Relaxed surfaces of CdHg4Dy3 (P4/mmm)

Miller indices refer to the conventional cell with roughly a = 3.6 Å, c = 14.3 Å. A slab's termination, or an adsorbate's site, needn't be the most stable one. Unless it was free, the lattice is the bulk crystal's, which may come from another functional.

A (110) slab (4 Cd, 12 Dy and 16 Hg atoms), relaxed in r2SCAN+rVV10:
32
Lattice="5.1266 0 0 0 14.408 0 0 0 23.0299" pbc="T T F"
Cd 0 0 7.53
Dy 0 3.409 7.634
Dy 0 7.204 7.647
Dy 0 10.999 7.634
Hg 2.563 1.612 7.682
Hg 2.563 12.796 7.682
Hg 2.563 5.348 7.764
Hg 2.563 9.06 7.764
Hg 0 1.712 10.165
Dy 2.563 3.457 10.218
Hg 0 5.373 10.164
Hg 0 9.035 10.164
Dy 2.563 10.951 10.218
Hg 0 12.696 10.165
Dy 2.563 7.204 10.287
Cd 2.563 0 10.386
Cd 0 0 12.644
Dy 0 7.204 12.743
Dy 0 3.457 12.812
Dy 0 10.951 12.812
Hg 2.563 1.712 12.865
Hg 2.563 5.373 12.866
Hg 2.563 9.035 12.866
Hg 2.563 12.696 12.865
Hg 0 1.612 15.348
Hg 0 5.348 15.266
Hg 0 9.06 15.266
Hg 0 12.796 15.348
Dy 2.563 3.409 15.396
Dy 2.563 7.204 15.383
Dy 2.563 10.999 15.396
Cd 2.563 0 15.5

A (104) slab (5 Cd, 15 Dy and 20 Hg atoms), relaxed in r2SCAN+rVV10:
40
Lattice="3.625 0 0 0 20.4413 0 0 0 25.7384" pbc="T T F"
Dy 0 7.706 7.62
Hg 1.813 15.409 7.556
Dy 0 2.45 7.713
Hg 1.813 5.057 7.72
Hg 1.813 10.317 7.738
Hg 1.813 20.293 7.714
Dy 0 12.959 7.762
Cd 0 17.755 7.92
Hg 1.813 7.665 10.128
Hg 1.813 2.468 10.28
Dy 0 5.095 10.279
Dy 0 10.321 10.323
Hg 1.813 12.866 10.274
Dy 0 20.249 10.257
Cd 0 15.266 10.398
Hg 1.813 17.708 10.429
Hg 1.813 5.069 12.833
Dy 0 7.728 12.795
Hg 1.813 10.273 12.794
Dy 0 2.506 12.869
Cd 0 12.727 12.869
Hg 1.813 15.181 12.945
Dy 0 17.726 12.944
Hg 1.813 20.385 12.906
Hg 1.813 7.746 15.309
Cd 0 10.188 15.341
Dy 0 15.133 15.415
Hg 1.813 2.545 15.459
Dy 0 5.205 15.481
Hg 1.813 12.588 15.465
Dy 0 20.359 15.459
Hg 1.813 17.789 15.61
Cd 0 7.699 17.818
Dy 0 2.562 18.026
Hg 1.813 5.161 18.025
Dy 0 12.495 17.976
Hg 1.813 15.137 18
Hg 1.813 20.397 18.018
Dy 0 17.748 18.118
Hg 1.813 10.045 18.183

A (001) slab (2 Cd, 6 Dy and 8 Hg atoms), relaxed in r2SCAN+rVV10:
16
Lattice="5.1266 0 0 0 5.1266 0 0 0 29.748" pbc="T T F"
Cd 0 0 7.985
Hg 2.563 0 9.401
Hg 0 2.563 9.401
Dy 0 0 11.067
Dy 2.563 2.563 11.185
Hg 2.563 0 13.034
Hg 0 2.563 13.034
Dy 0 0 14.84
Dy 2.563 2.563 14.908
Hg 2.563 0 16.714
Hg 0 2.563 16.714
Dy 0 0 18.563
Dy 2.563 2.563 18.681
Hg 2.563 0 20.347
Hg 0 2.563 20.347
Cd 2.563 2.563 21.763

A (214) slab (7 Cd, 21 Dy and 28 Hg atoms), relaxed in r2SCAN+rVV10:
56
Lattice="8.1058 0 0 3.2423 15.8001 0 0 0 24.313" pbc="T T F"
Hg 7.375 2.561 7.78
Dy 1.734 4.449 7.835
Hg 4.112 6.571 7.816
Dy 6.605 8.592 7.791
Hg 8.987 10.695 7.826
Hg 5.743 14.815 7.825
Cd 4.967 0.678 7.931
Dy 3.413 12.648 7.877
Hg 9.023 7.188 8.829
Hg 4.202 3.248 9.047
Dy 6.554 5.178 9.102
Dy 3.249 9.217 9.118
Hg 5.768 11.213 9.119
Dy 8.143 13.343 9.081
Hg 10.663 15.328 9.075
Cd 1.748 1.474 9.362
Hg 5.662 7.926 10.62
Cd 6.501 2.017 10.747
Hg 0.824 3.977 10.712
Dy 3.266 5.849 10.675
Dy 8.146 9.848 10.65
Hg 10.527 11.865 10.677
Dy 4.905 13.969 10.668
Hg 4.115 0.081 10.799
Hg 5.691 4.568 12.105
Dy 9.779 14.566 12.125
Hg 0.794 0.755 12.208
Cd 3.242 2.661 12.156
Dy 8.054 6.557 12.188
Hg 2.431 8.587 12.157
Dy 4.863 10.561 12.156
Hg 7.296 12.536 12.156
Hg 2.37 5.242 13.514
Hg 5.661 1.345 13.601
Cd 8.089 3.305 13.566
Dy 4.822 7.154 13.645
Hg 7.306 9.258 13.636
Dy 6.461 15.274 13.637
Dy 9.687 11.275 13.663
Hg 4.065 13.197 13.693
Cd 4.737 3.849 14.951
Dy 8.036 0.145 15.211
Hg 7.17 5.795 15.238
Dy 9.69 7.78 15.232
Hg 3.959 9.91 15.194
Dy 6.478 11.906 15.195
Hg 2.283 2.075 15.266
Hg 8.809 13.935 15.484
Cd 1.518 4.645 16.382
Dy 6.314 8.475 16.436
Dy 4.751 0.874 16.478
Hg 7.216 2.762 16.533
Hg 3.984 6.308 16.488
Hg 8.846 10.428 16.487
Dy 3.122 12.531 16.522
Hg 5.615 14.552 16.497

A (105) slab (10 Cd, 30 Dy and 40 Hg atoms), relaxed in r2SCAN+rVV10:
80
Lattice="7.2501 0 0 0 23.1541 0 0 0 26.6187" pbc="T T F"
Hg 1.684 2.934 7.825
Hg 5.566 2.934 7.825
Cd 0 0.407 7.891
Dy 0 5.477 8.179
Dy 3.625 5.24 8.337
Hg 1.932 7.811 8.719
Hg 5.318 7.811 8.719
Dy 0 10.262 8.758
Dy 3.625 10.368 8.847
Hg 1.743 12.878 9.14
Hg 5.507 12.878 9.14
Dy 3.625 15.407 9.335
Dy 0 15.524 9.374
Hg 1.881 17.915 9.352
Hg 5.369 17.915 9.352
Cd 3.625 20.236 9.903
Cd 0 20.111 9.968
Dy 3.625 2.033 10.09
Hg 1.791 22.615 10.078
Hg 5.459 22.615 10.078
Dy 0 2.09 10.398
Hg 1.71 4.704 10.746
Hg 5.54 4.704 10.746
Dy 0 7.38 11.186
Dy 3.625 7.397 11.317
Hg 1.768 9.954 11.331
Hg 5.482 9.954 11.331
Dy 0 12.563 11.708
Dy 3.625 12.573 11.681
Hg 1.816 15.106 11.83
Hg 5.434 15.106 11.83
Cd 0 17.434 12.244
Cd 3.625 17.458 12.194
Hg 1.801 19.83 12.461
Hg 5.449 19.83 12.461
Dy 3.625 22.396 12.557
Dy 0 22.374 12.674
Hg 1.925 1.913 12.846
Hg 5.325 1.913 12.846
Dy 3.625 4.491 13.219
Dy 0 4.474 13.399
Hg 1.7 7.053 13.773
Hg 5.55 7.053 13.773
Dy 3.625 9.745 13.945
Dy 0 9.724 14.062
Hg 1.824 12.289 14.158
Hg 5.426 12.289 14.158
Cd 0 14.662 14.425
Cd 3.625 14.686 14.375
Hg 1.809 17.014 14.788
Hg 5.441 17.014 14.788
Dy 0 19.546 14.938
Dy 3.625 19.556 14.911
Dy 0 1.568 15.302
Hg 1.857 22.166 15.288
Hg 5.393 22.166 15.288
Dy 3.625 1.585 15.433
Hg 1.915 4.261 15.872
Hg 5.335 4.261 15.872
Dy 3.625 6.876 16.22
Dy 0 6.933 16.529
Hg 1.834 9.505 16.54
Hg 5.416 9.505 16.54
Cd 0 11.884 16.716
Cd 3.625 12.009 16.65
Dy 3.625 16.596 17.244
Hg 1.744 14.204 17.266
Hg 5.506 14.204 17.266
Dy 0 16.712 17.283
Hg 1.882 19.241 17.479
Hg 5.368 19.241 17.479
Dy 0 21.752 17.771
Hg 1.693 1.155 17.9
Hg 5.557 1.155 17.9
Dy 3.625 21.858 17.86
Dy 0 3.726 18.282
Dy 3.625 3.488 18.44
Cd 3.625 8.558 18.728
Hg 1.941 6.031 18.794
Hg 5.309 6.031 18.794

A (103) slab (8 Cd, 24 Dy and 32 Hg atoms), relaxed in r2SCAN+rVV10:
64
Lattice="7.2501 0 0 0 18.0516 0 0 0 26.9134" pbc="T T F"
Hg 1.883 15.451 8.129
Hg 5.368 15.451 8.129
Cd 0 17.669 8.241
Dy 3.625 12.962 8.45
Dy 0 13.088 8.507
Hg 1.778 10.481 8.814
Hg 5.472 10.481 8.814
Dy 3.625 7.928 9.036
Dy 0 7.928 9.051
Hg 1.768 5.398 9.489
Hg 5.482 5.398 9.489
Dy 0 2.762 9.716
Dy 3.625 2.939 9.717
Hg 2.024 0.363 10.056
Hg 5.226 0.363 10.056
Cd 3.625 15.858 10.643
Cd 0 15.745 10.761
Hg 1.861 13.341 10.979
Hg 5.389 13.341 10.979
Dy 3.625 10.838 11.401
Dy 0 10.877 11.384
Hg 1.812 8.263 11.596
Hg 5.438 8.263 11.596
Dy 0 5.761 12.038
Dy 3.625 5.787 12.032
Hg 1.813 3.233 12.334
Hg 5.437 3.233 12.334
Dy 0 0.604 12.641
Dy 3.625 0.631 12.663
Hg 1.822 16.169 13.083
Hg 5.429 16.169 13.083
Cd 0 13.671 13.438
Cd 3.625 13.696 13.476
Hg 1.804 11.198 13.831
Hg 5.447 11.198 13.831
Dy 0 8.685 14.25
Dy 3.625 8.712 14.272
Hg 1.812 6.083 14.579
Hg 5.438 6.083 14.579
Dy 0 3.529 14.881
Dy 3.625 3.555 14.875
Hg 1.813 1.053 15.317
Hg 5.437 1.053 15.317
Dy 0 16.53 15.512
Dy 3.625 16.491 15.529
Hg 1.764 14.026 15.934
Hg 5.486 14.026 15.934
Cd 3.625 11.623 16.153
Cd 0 11.51 16.271
Hg 1.601 8.953 16.858
Hg 5.649 8.953 16.858
Dy 0 6.377 17.196
Dy 3.625 6.554 17.198
Hg 1.857 3.918 17.424
Hg 5.393 3.918 17.424
Dy 0 1.388 17.878
Dy 3.625 1.388 17.863
Hg 1.847 16.887 18.1
Hg 5.403 16.887 18.1
Dy 3.625 14.28 18.406
Dy 0 14.406 18.463
Cd 3.625 9.698 18.672
Hg 1.742 11.916 18.784
Hg 5.508 11.916 18.784

A (215) slab (8 Cd, 24 Dy and 32 Hg atoms), relaxed in r2SCAN+rVV10 with the first 24 atoms held:
64
Lattice="8.1058 0 0 0 16.5317 0 0 0 26.5147" pbc="T T F"
Dy 0 10.253 11.202
Hg 5.674 8.288 11.378
Dy 3.242 6.21 11.617
Hg 0.811 4.266 11.78
Cd 6.485 2.385 11.909
Hg 4.053 0.503 12.037
Dy 1.621 15.091 12.2
Hg 7.295 13.013 12.44
Dy 4.863 11.048 12.615
Hg 2.432 9.083 12.791
Dy 0 7.004 13.03
Hg 5.674 5.061 13.193
Cd 3.242 3.18 13.322
Hg 0.811 1.298 13.45
Dy 6.485 15.886 13.613
Hg 4.053 13.808 13.852
Dy 1.621 11.843 14.028
Hg 7.295 9.877 14.204
Dy 4.863 7.799 14.443
Hg 2.432 5.856 14.606
Cd 0 3.974 14.735
Hg 5.674 2.093 14.863
Dy 3.242 0.15 15.026
Hg 0.811 14.603 15.265
Hg 5.672 14.894 7.899
Cd 0.002 0.084 7.951
Dy 3.387 12.717 8.143
Hg 0.859 10.788 8.315
Dy 6.597 8.685 8.461
Hg 4.09 6.689 8.707
Hg 7.305 2.793 8.773
Dy 1.658 4.617 8.864
Hg 2.5 15.486 9.072
Cd 4.92 0.958 9.188
Dy 0 13.555 9.221
Hg 5.77 11.426 9.462
Hg 0.91 7.432 9.679
Dy 3.248 9.447 9.719
Dy 6.54 5.427 10.14
Hg 4.153 3.55 10.152
Cd 1.743 1.644 10.376
Dy 4.895 14.32 10.806
Hg 7.323 16.276 10.769
Hg 2.391 12.283 11.019
Dy 6.448 12.693 15.428
Hg 4.069 10.615 15.59
Dy 1.517 8.532 15.833
Hg 7.177 6.587 16.088
Cd 4.751 4.734 16.265
Dy 8.067 0.947 16.515
Hg 2.351 2.827 16.466
Dy 3.249 13.485 16.928
Hg 5.596 15.505 17.007
Hg 0.747 11.526 17.133
Dy 6.518 9.378 17.341
Cd 1.568 5.419 17.42
Hg 4.047 7.425 17.458
Dy 4.815 1.77 17.782
Hg 7.304 3.6 17.765
Hg 2.412 16.23 17.945
Dy 8.018 14.23 18.185
Hg 5.649 12.124 18.31
Dy 3.14 10.2 18.451
Hg 0.946 8.015 18.689

A (105) slab (5 Cd, 15 Dy and 20 Hg atoms), relaxed in r2SCAN+rVV10 with the first 16 atoms held:
40
Lattice="3.625 0 0 0 23.1541 0 0 0 26.4133" pbc="T T F"
Dy 0 7.321 11.054
Hg 1.813 9.859 11.334
Dy 0 12.478 11.716
Hg 1.813 15 11.976
Cd 0 17.479 12.181
Hg 1.813 19.957 12.387
Dy 0 22.48 12.647
Hg 1.813 1.944 13.029
Dy 0 4.483 13.309
Hg 1.813 7.021 13.59
Dy 0 9.64 13.971
Hg 1.813 12.162 14.232
Cd 0 14.641 14.437
Hg 1.813 17.12 14.643
Dy 0 19.642 14.903
Hg 1.813 22.261 15.285
Hg 1.813 2.672 7.83
Cd 0 0.266 7.853
Dy 0 5.144 8.164
Hg 1.813 7.691 8.527
Dy 0 10.253 8.795
Hg 1.813 12.817 9.181
Hg 1.813 17.854 9.409
Dy 0 15.404 9.47
Cd 0 20.151 9.868
Hg 1.813 22.613 10.099
Dy 0 2.137 10.425
Hg 1.813 4.719 10.73
Dy 0 1.632 15.526
Hg 1.813 4.276 15.896
Dy 0 6.916 16.305
Hg 1.813 9.433 16.558
Cd 0 11.89 16.699
Hg 1.813 14.223 17.146
Dy 0 16.689 17.149
Hg 1.813 19.274 17.433
Dy 0 21.847 17.811
Hg 1.813 1.251 18.044
Dy 0 3.808 18.394
Hg 1.813 6.287 18.724

A (106) slab (6 Cd, 18 Dy and 24 Hg atoms), relaxed in r2SCAN+rVV10 with the first 20 atoms held:
48
Lattice="3.625 0 0 0 26.0895 0 0 0 28.9347" pbc="T T F"
Dy 0 21.965 12.151
Dy 0 9.059 12.361
Hg 1.813 11.549 12.838
Hg 1.813 24.541 12.758
Dy 0 0.956 13.257
Cd 0 14.001 13.257
Hg 1.813 16.453 13.676
Hg 1.813 3.461 13.756
Dy 0 18.943 14.153
Dy 0 6.037 14.362
Hg 1.813 8.527 14.84
Hg 1.813 21.519 14.76
Cd 0 10.979 15.259
Dy 0 24.024 15.259
Hg 1.813 13.431 15.678
Hg 1.813 0.439 15.758
Dy 0 15.921 16.155
Dy 0 3.015 16.364
Hg 1.813 5.505 16.842
Hg 1.813 18.497 16.762
Hg 1.813 25.774 7.765
Dy 0 2.166 8.246
Hg 1.813 4.644 8.832
Dy 0 7.164 9.222
Hg 1.813 22.588 9.699
Hg 1.813 9.679 9.867
Dy 0 25.025 10.123
Dy 0 12.224 10.387
Hg 1.813 14.694 10.619
Hg 1.813 1.515 10.727
Dy 0 4.058 11.324
Cd 0 17.006 11.25
Hg 1.813 19.468 11.594
Hg 1.813 6.557 11.704
Dy 0 20.969 17.231
Cd 0 8.003 17.346
Hg 1.813 23.497 17.786
Hg 1.813 10.289 17.967
Dy 0 12.758 18.123
Dy 0 26.025 18.31
Hg 1.813 15.319 18.64
Hg 1.813 2.464 18.918
Cd 0 4.832 19.107
Dy 0 17.84 19.25
Hg 1.813 20.346 19.725
Dy 0 22.816 20.331
Hg 1.813 25.226 20.883
Cd 0 1.484 21.109

A (213) slab (14 Cd, 42 Dy and 56 Hg atoms), relaxed in r2SCAN+rVV10:
112
Lattice="15.2929 0 0 1.7186 16.1203 0 0 0 26.0921" pbc="T T F"
Hg 3.278 13.413 8.029
Cd 1.712 15.975 8.093
Dy 4.081 2.709 8.211
Hg 2.341 5.21 8.185
Dy 4.828 10.744 8.254
Hg 5.884 0.125 8.426
Hg 6.682 8.206 8.435
Dy 8.44 5.517 8.504
Dy 9.32 13.536 8.524
Hg 10.237 2.906 8.712
Hg 11.12 10.927 8.724
Dy 12.02 0.204 8.84
Dy 12.791 8.189 8.931
Cd 0.73 2.842 9.037
Hg 14.805 5.698 9.045
Hg 15.487 13.719 9.011
Cd 1.67 11.079 9.2
Hg 2.55 0.426 9.32
Hg 6.776 3.243 9.448
Hg 3.21 8.473 9.418
Hg 7.546 11.318 9.471
Dy 5.836 13.969 9.54
Dy 4.972 5.907 9.56
Dy 8.498 0.699 9.921
Dy 9.275 8.8 9.93
Hg 11.896 14.169 10.029
Dy 12.81 3.625 10.148
Hg 10.938 6.129 10.099
Dy 13.709 11.553 10.181
Hg 15.385 8.899 10.402
Hg 14.342 0.977 10.621
Hg 3.346 3.646 11.03
Cd 1.769 6.335 10.976
Hg 4.161 11.752 11.048
Cd 2.626 14.471 10.957
Dy 5.022 1.1 11.199
Dy 5.817 9.152 11.23
Hg 7.619 6.513 11.308
Hg 8.522 14.576 11.303
Dy 9.28 3.867 11.486
Dy 10.189 11.931 11.481
Hg 11.08 1.311 11.659
Hg 11.917 9.336 11.662
Dy 13.712 6.63 11.828
Dy 14.541 14.681 11.843
Hg 15.373 3.981 11.96
Hg 16.282 12.103 12.039
Cd 1.676 1.361 12.212
Cd 2.556 9.479 12.306
Hg 5.16 14.899 12.433
Hg 4.276 6.833 12.453
Dy 6.78 12.291 12.659
Dy 5.886 4.251 12.78
Hg 7.676 1.642 12.904
Hg 8.552 9.7 12.9
Dy 10.224 7.062 13.046
Dy 11.084 15.122 13.046
Hg 11.897 4.423 13.192
Hg 12.772 12.481 13.188
Dy 14.563 9.873 13.312
Dy 13.668 1.832 13.433
Hg 0.88 7.291 13.639
Hg 1.714 15.345 13.659
Cd 2.599 4.645 13.786
Cd 3.48 12.762 13.88
Hg 4.167 2.021 14.053
Hg 5.076 10.143 14.132
Dy 7.626 15.563 14.249
Dy 6.737 7.493 14.264
Hg 8.532 4.788 14.43
Hg 9.369 12.813 14.433
Dy 10.26 2.192 14.611
Dy 11.169 10.257 14.606
Hg 12.83 7.61 14.784
Hg 13.645 15.667 14.789
Dy 14.632 4.972 14.862
Dy 15.426 13.024 14.893
Hg 0.995 2.371 15.044
Cd 3.386 7.788 15.116
Hg 1.81 10.477 15.063
Cd 4.248 15.773 15.135
Hg 6.106 13.147 15.471
Hg 5.063 5.225 15.691
Dy 6.739 2.571 15.911
Dy 7.638 10.499 15.944
Hg 9.511 7.994 15.993
Hg 10.271 16.075 16.063
Dy 11.174 5.323 16.162
Dy 11.951 13.424 16.171
Dy 15.477 8.217 16.532
Dy 14.612 0.154 16.552
Hg 12.902 2.805 16.621
Hg 13.672 10.881 16.644
Hg 1.946 5.651 16.674
Hg 2.606 13.697 16.772
Cd 3.486 3.045 16.892
Hg 5.643 8.425 17.047
Hg 4.961 0.404 17.081
Cd 4.425 11.281 17.055
Dy 7.658 5.935 17.161
Dy 8.429 13.919 17.252
Hg 9.329 3.197 17.368
Hg 10.212 11.217 17.38
Dy 11.128 0.587 17.568
Dy 12.009 8.606 17.588
Hg 13.766 5.918 17.657
Hg 14.565 13.998 17.667
Dy 15.621 3.38 17.838
Hg 2.815 8.913 17.907
Dy 16.368 11.415 17.881
Cd 5.162 14.269 17.999
Hg 1.878 0.711 18.063

A (114) slab (5 Cd, 15 Dy and 20 Hg atoms), relaxed in r2SCAN+rVV10:
40
Lattice="5.1266 0 0 0 17.6838 0 0 0 25.8958" pbc="T T F"
Hg 2.563 4.429 7.885
Hg 0 17.429 7.862
Dy 2.563 1.444 8.717
Dy 0 5.949 8.798
Dy 2.563 10.413 8.883
Cd 0 14.61 9.116
Hg 2.563 7.464 9.537
Hg 0 11.778 9.583
Hg 2.563 16.152 9.721
Hg 0 2.956 9.755
Cd 2.563 13.209 10.659
Dy 0 8.891 10.814
Dy 0 17.513 10.777
Dy 2.563 4.442 10.856
Hg 2.563 1.357 11.881
Hg 0 5.843 11.926
Hg 2.563 10.398 11.885
Hg 0 14.55 12.044
Dy 0 2.897 12.948
Cd 0 11.739 12.948
Dy 2.563 16.011 12.94
Dy 2.563 7.467 12.956
Hg 0 8.928 13.852
Hg 2.563 4.437 14.015
Hg 2.563 13.08 14.011
Hg 0 17.635 13.97
Dy 2.563 1.353 15.039
Dy 0 5.965 15.119
Dy 0 14.587 15.082
Cd 2.563 10.269 15.236
Hg 0 2.838 16.141
Hg 2.563 7.326 16.175
Hg 0 11.7 16.313
Hg 2.563 16.014 16.359
Cd 0 8.868 16.779
Dy 2.563 13.065 17.012
Dy 0 17.529 17.098
Dy 2.563 4.35 17.179
Hg 2.563 1.365 18.011
Hg 0 6.049 18.034

A (213) slab (7 Cd, 21 Dy and 28 Hg atoms), relaxed in r2SCAN+rVV10 with the first 22 atoms held:
56
Lattice="8.1058 0 0 -1.6212 15.2067 0 0 0 25.8688" pbc="T T F"
Hg 4.053 2.91 10.965
Dy 6.485 4.849 11.166
Hg 0.811 6.936 11.317
Dy 3.242 8.9 11.51
Hg 5.674 10.863 11.703
Dy 0 12.95 11.854
Hg 2.432 14.889 12.055
Cd 6.485 1.555 12.278
Hg 0.811 3.428 12.501
Dy 3.242 5.368 12.702
Hg 5.674 7.454 12.853
Dy 0 9.418 13.046
Hg 2.432 11.382 13.239
Dy 4.863 13.468 13.39
Hg 0.811 0.201 13.591
Cd 3.242 2.074 13.814
Hg 5.674 3.947 14.037
Dy 0 5.886 14.238
Hg 2.432 7.973 14.389
Dy 4.863 9.937 14.582
Hg -0.811 11.9 14.775
Dy 1.621 13.987 14.926
Hg 2.529 1.889 7.974
Cd 0.175 0.029 8.063
Dy 4.923 3.794 8.192
Hg 7.331 5.846 8.402
Dy 1.729 7.851 8.53
Hg 4.119 9.923 8.739
Dy 6.64 11.97 8.852
Cd 5.055 0.488 9.036
Hg 0.958 13.984 9.011
Hg 7.348 2.474 9.284
Dy 1.651 4.321 9.563
Hg 4.119 6.382 9.556
Dy 6.47 8.372 9.908
Hg 0.811 10.311 10.051
Dy 3.187 12.381 10.247
Hg 5.576 14.257 10.578
Cd 1.553 1.097 10.869
Hg 5.649 0.7 15.091
Cd 0.044 2.537 15.223
Hg 2.419 4.493 15.637
Dy 4.914 6.403 15.882
Hg -0.841 8.521 16.024
Dy 1.639 10.488 16.191
Dy 6.461 14.51 16.532
Hg 3.991 12.48 16.588
Hg 2.332 1.296 16.715
Cd 4.688 3.133 16.874
Hg 7.274 4.747 17.042
Dy 1.474 6.947 17.155
Hg 3.995 8.907 17.345
Dy 6.38 10.986 17.561
Hg 0.777 13.004 17.695
Dy 3.136 15.096 17.871
Hg 7.141 1.799 18.009
